Relaxed crystal structures

ThHfO4 (C2/c), relaxed in r2SCAN:
{"group": "C2/c", "cell": {"a": 7.229, "b": 11.227, "c": 5.259, "beta": 130.32}, "sites": [["Th", "4e", 0, 0.1345, 0.25], ["Hf", "4e", 0, 0.5957, 0.25], ["O", "8f", 0.1604, 0.2864, 0.6585], ["O", "8f", 0.2406, 0.4738, 0.2269]]}

BaSr(O2)2 (C2/m), relaxed in r2SCAN:
{"group": "C2/m", "cell": {"a": 7.739, "b": 3.655, "c": 7.37, "beta": 118.63}, "sites": [["Ba", "2a", 0, 0, 0], ["Sr", "2c", 0, 0, 0.5], ["O", "4i", 0.3898, 0, 0.2084], ["O", "4i", 0.6085, 0, 0.3214]]}

SrCa(O2)2 (C2), relaxed in r2SCAN:
{"group": "C2", "cell": {"a": 7.251, "b": 3.654, "c": 7.234, "beta": 122.55}, "sites": [["Sr", "2a", 0, 0, 0], ["Ca", "2b", 0, 0.1718, 0.5], ["O", "4c", 0.4061, 0.1683, 0.244], ["O", "4c", 0.6116, 0.9951, 0.2857]]}

CaMg(O2)2 (C2), relaxed in r2SCAN:
{"group": "C2", "cell": {"a": 6.958, "b": 3.333, "c": 6.936, "beta": 126.03}, "sites": [["Ca", "2a", 0, 0, 0], ["Mg", "2b", 0, 0.1658, 0.5], ["O", "4c", 0.4309, 0.1642, 0.2622], ["O", "4c", 0.6416, 0.9999, 0.2845]]}

SrCa(O2)2 (P2/c), relaxed in r2SCAN:
{"group": "P2/c", "cell": {"a": 7.258, "b": 3.577, "c": 7.08, "beta": 120.42}, "sites": [["Sr", "2e", 0, 0.9984, 0.25], ["Ca", "2f", 0.5, 0.3943, 0.25], ["O", "4g", 0.4067, 0.1004, 0.4936], ["O", "4g", 0.8822, 0.5271, 0.4417]]}

SrCa(O2)2 (C2/m), relaxed in r2SCAN:
{"group": "C2/m", "cell": {"a": 5.478, "b": 4.792, "c": 6.205, "beta": 90.6}, "sites": [["Sr", "2a", 0, 0, 0], ["Ca", "2d", 0, 0.5, 0.5], ["O", "4i", 0.0845, 0, 0.4069], ["O", "4i", 0.4496, 0, 0.888]]}
